Relaxed surfaces of MoS4B2 (P-3m1)

Miller indices refer to the conventional cell with roughly a = 3.1 Å, c = 26.1 Å. A slab's termination, or an adsorbate's site, needn't be the most stable one. Unless it was free, the lattice is the bulk crystal's, which may come from another functional.

A (0001) slab (4 B, 2 Mo and 8 S atoms), relaxed in r2SCAN+rVV10:
14
Lattice="3.1075 0 0 -1.5537 2.6912 0 0 0 37.1985" pbc="T T F"
S 0 1.794 7.29
B 0 0 8.112
B 0 0 9.808
S 1.554 0.897 10.63
S 0 1.794 13.884
Mo 1.554 0.897 15.461
S 0 1.794 17.039
S 1.554 0.897 20.16
Mo 0 1.794 21.737
S 1.554 0.897 23.315
S 0 1.794 26.568
B 0 0 27.39
B 0 0 29.086
S 1.554 0.897 29.909

A (0001) slab (4 B, 2 Mo and 8 S atoms), relaxed in r2SCAN+rVV10:
14
Lattice="3.1075 0 0 -1.5537 2.6912 0 0 0 37.5695" pbc="T T F"
S 1.554 0.897 7.29
Mo 0 1.794 8.868
S 1.554 0.897 10.445
S 0 1.794 13.699
B 0 0 14.52
B 0 0 16.217
S 1.554 0.897 17.039
S 0 1.794 20.531
B 0 0 21.353
B 0 0 23.049
S 1.554 0.897 23.871
S 0 1.794 27.124
Mo 1.554 0.897 28.702
S 0 1.794 30.279
